Relaxed structures: Pm-3m YbIn(100) on C2/m TaTe2(20-1)

5 cells of YbIn(100) on 2 of TaTe2(20-1), with [010] along [010]; the film is strained by +3.5% and −1.9% in the plane and −1.1% along its normal. The learned potential PET-MAD placed the film on the substrate, for up to three pairs of terminations. DFT then relaxed up to 6 Å on each side of the interface, with the rest of the substrate held and the rest of the film rigid, and the same atoms of each slab alone.

The interface (20 In, 12 Ta, 24 Te and 20 Yb atoms), relaxed in r2SCAN+rVV10:
76
Lattice="3.6709 0 0 0 19.3522 0 0 0 40.32" pbc="T T F"
Te 1.827 5.48 6.944
Te 3.664 8.559 6.902
Te 3.663 15.156 6.944
Te 1.828 18.235 6.902
Te 3.661 2.148 7.403
Te 1.825 11.825 7.403
Ta 1.831 9.24 8.816
Ta 3.666 18.916 8.816
Ta 1.827 3.697 8.931
Ta 3.662 6.461 8.87
Ta 3.663 13.373 8.931
Ta 1.826 16.137 8.87
Te 1.825 1.117 10.311
Te 3.66 10.793 10.311
Te 3.664 4.381 10.844
Te 1.83 7.434 10.787
Te 1.829 14.057 10.844
Te 3.665 17.11 10.787
Te 0.015 1.802 13.485
Te 0.019 8.797 13.72
Te 1.84 18.108 13.811
Te 1.855 5.262 13.964
Te 1.848 11.782 13.978
Te 0.007 14.9 14.535
Ta 1.849 2.636 15.307
Ta 0.019 6.806 15.467
Ta 0.001 19.167 15.659
Ta 1.855 9.557 15.778
Ta 0.011 12.248 15.942
Ta 1.841 16.532 15.954
Te 0.026 4.226 16.809
Te 1.831 1.076 17.431
Te 1.853 7.197 17.432
Te 1.847 13.883 17.4
Te 0.031 10.256 17.91
Te 0.007 17.353 17.92
Yb 1.903 4.113 19.42
Yb 1.927 12.047 19.851
Yb 1.891 15.783 19.92
Yb 1.958 8.331 20.173
Yb 2.021 0.215 20.257
In 0.126 2.477 21.628
In 0.111 5.997 21.556
In 0.097 13.881 21.773
In 0.118 10.199 22.002
In 0.137 17.659 22.028
Yb 1.956 0.458 23.717
Yb 1.958 4.257 23.701
Yb 1.954 8.016 23.672
Yb 1.952 12.047 23.811
Yb 1.963 15.772 23.795
In 0.123 2.306 25.616
In 0.123 6.176 25.616
In 0.123 10.047 25.616
In 0.123 13.917 25.616
In 0.123 17.787 25.616
Yb 1.959 0.371 27.467
Yb 1.959 4.241 27.467
Yb 1.959 8.111 27.467
Yb 1.959 11.982 27.467
Yb 1.959 15.852 27.467
In 0.125 2.305 29.443
In 0.125 6.176 29.443
In 0.125 10.046 29.443
In 0.125 13.917 29.443
In 0.125 17.787 29.443
Yb 1.963 0.371 31.312
Yb 1.963 4.241 31.312
Yb 1.963 8.111 31.312
Yb 1.963 11.982 31.312
Yb 1.963 15.852 31.312
In 0.125 2.305 33.159
In 0.125 6.175 33.159
In 0.125 10.046 33.159
In 0.125 13.916 33.159
In 0.125 17.786 33.159

The strained slab of Pm-3m YbIn(100) alone (20 In and 20 Yb atoms), relaxed in r2SCAN+rVV10:
40
Lattice="3.6709 0 0 0 19.3522 0 0 0 26.88" pbc="T T F"
Yb 2.003 0.366 6.958
Yb 2.003 4.235 6.955
Yb 2.003 8.105 6.956
Yb 2.003 11.977 6.959
Yb 2.003 15.846 6.955
In 0.168 2.301 8.726
In 0.168 6.17 8.725
In 0.168 10.04 8.724
In 0.168 13.913 8.727
In 0.168 17.781 8.724
Yb 2.003 0.364 10.681
Yb 2.003 4.236 10.683
Yb 2.003 8.105 10.682
Yb 2.003 11.976 10.682
Yb 2.003 15.848 10.683
In 0.167 2.3 12.555
In 0.167 6.17 12.555
In 0.167 10.041 12.555
In 0.167 13.911 12.555
In 0.167 17.782 12.555
Yb 2.002 0.365 14.406
Yb 2.002 4.235 14.406
Yb 2.002 8.106 14.406
Yb 2.002 11.976 14.406
Yb 2.002 15.847 14.406
In 0.169 2.3 16.382
In 0.169 6.17 16.382
In 0.169 10.041 16.382
In 0.169 13.911 16.382
In 0.169 17.782 16.382
Yb 2.007 0.365 18.251
Yb 2.007 4.235 18.251
Yb 2.007 8.106 18.251
Yb 2.007 11.976 18.251
Yb 2.007 15.847 18.251
In 0.169 2.299 20.098
In 0.169 6.17 20.098
In 0.169 10.04 20.098
In 0.169 13.91 20.098
In 0.169 17.781 20.098

The interface (20 In, 12 Ta, 24 Te and 20 Yb atoms), relaxed in r2SCAN+rVV10:
76
Lattice="3.6709 0 0 0 19.3522 0 0 0 40.32" pbc="T T F"
Te 1.827 5.48 6.819
Te 3.664 8.559 6.777
Te 3.663 15.156 6.819
Te 1.828 18.235 6.777
Te 3.661 2.148 7.277
Te 1.825 11.825 7.277
Ta 3.662 6.461 8.745
Ta 1.831 9.24 8.691
Ta 1.826 16.137 8.745
Ta 3.666 18.916 8.691
Ta 1.827 3.697 8.806
Ta 3.663 13.373 8.806
Te 1.825 1.117 10.185
Te 3.66 10.793 10.185
Te 3.664 4.381 10.719
Te 1.83 7.434 10.662
Te 1.829 14.057 10.719
Te 3.665 17.11 10.662
Te 3.669 1.963 13.52
Te 1.731 11.638 13.459
Te 1.769 18.28 13.531
Te 3.626 8.593 13.566
Te 3.545 14.97 14.028
Te 1.829 5.258 14.068
Ta 3.566 12.351 15.343
Ta 1.843 2.67 15.404
Ta 3.651 6.818 15.549
Ta 1.789 9.572 15.475
Ta 1.701 16.521 15.547
Ta 3.603 19.173 15.466
Te 1.698 13.943 16.837
Te 0.04 4.209 16.97
Te 1.769 0.86 17.345
Te 1.802 7.513 17.441
Te 3.636 10.633 17.38
Te 3.541 17.126 17.516
In 1.139 14.448 19.672
In 0.875 3.617 19.939
In 1.006 0.288 20.231
In 0.974 8.063 20.238
In 1 11.393 20.29
Yb 2.929 17.063 21.179
Yb 2.781 5.769 21.744
Yb 2.808 2.044 22.088
Yb 2.886 13.51 22.065
Yb 2.835 9.611 22.216
In 1.026 15.666 23.69
In 1.004 19.125 23.659
In 0.975 3.974 23.871
In 0.994 7.593 23.888
In 1.006 11.614 23.933
Yb 2.832 1.923 25.72
Yb 2.832 5.793 25.72
Yb 2.832 9.663 25.72
Yb 2.832 13.534 25.72
Yb 2.832 17.404 25.72
In 0.997 3.858 27.571
In 0.997 7.728 27.571
In 0.997 11.599 27.571
In 0.997 15.469 27.571
In 0.997 19.339 27.571
Yb 2.832 1.92 29.499
Yb 2.832 5.79 29.499
Yb 2.832 9.661 29.499
Yb 2.832 13.531 29.499
Yb 2.832 17.402 29.499
In 0.998 3.858 31.487
In 0.998 7.729 31.487
In 0.998 11.599 31.487
In 0.998 15.47 31.487
In 0.998 19.34 31.487
Yb 2.835 1.922 33.327
Yb 2.835 5.792 33.327
Yb 2.835 9.662 33.327
Yb 2.835 13.533 33.327
Yb 2.835 17.403 33.327

The strained slab of Pm-3m YbIn(100) alone (20 In and 20 Yb atoms), relaxed in r2SCAN+rVV10:
40
Lattice="3.6709 0 0 0 19.3522 0 0 0 26.88" pbc="T T F"
In 0.901 0.172 7.135
In 0.9 3.741 7.133
In 0.901 7.942 7.066
In 0.901 15.318 7.064
In 0.899 11.636 7.198
Yb 2.736 5.867 8.717
Yb 2.736 17.395 8.716
Yb 2.736 1.958 8.941
Yb 2.735 9.691 8.916
Yb 2.736 13.577 8.92
In 0.899 3.948 10.71
In 0.9 7.728 10.719
In 0.901 15.539 10.722
In 0.9 19.317 10.708
In 0.901 11.633 10.753
Yb 2.736 1.957 12.63
Yb 2.736 5.827 12.63
Yb 2.736 9.698 12.63
Yb 2.736 13.568 12.63
Yb 2.736 17.439 12.63
In 0.9 0.022 14.481
In 0.9 3.892 14.481
In 0.9 7.763 14.481
In 0.9 11.633 14.481
In 0.9 15.504 14.481
Yb 2.736 1.955 16.41
Yb 2.736 5.825 16.41
Yb 2.736 9.696 16.41
Yb 2.736 13.566 16.41
Yb 2.736 17.436 16.41
In 0.902 0.023 18.397
In 0.902 3.893 18.397
In 0.902 7.763 18.397
In 0.902 11.634 18.397
In 0.902 15.504 18.397
Yb 2.738 1.956 20.237
Yb 2.738 5.827 20.237
Yb 2.738 9.697 20.237
Yb 2.738 13.568 20.237
Yb 2.738 17.438 20.237
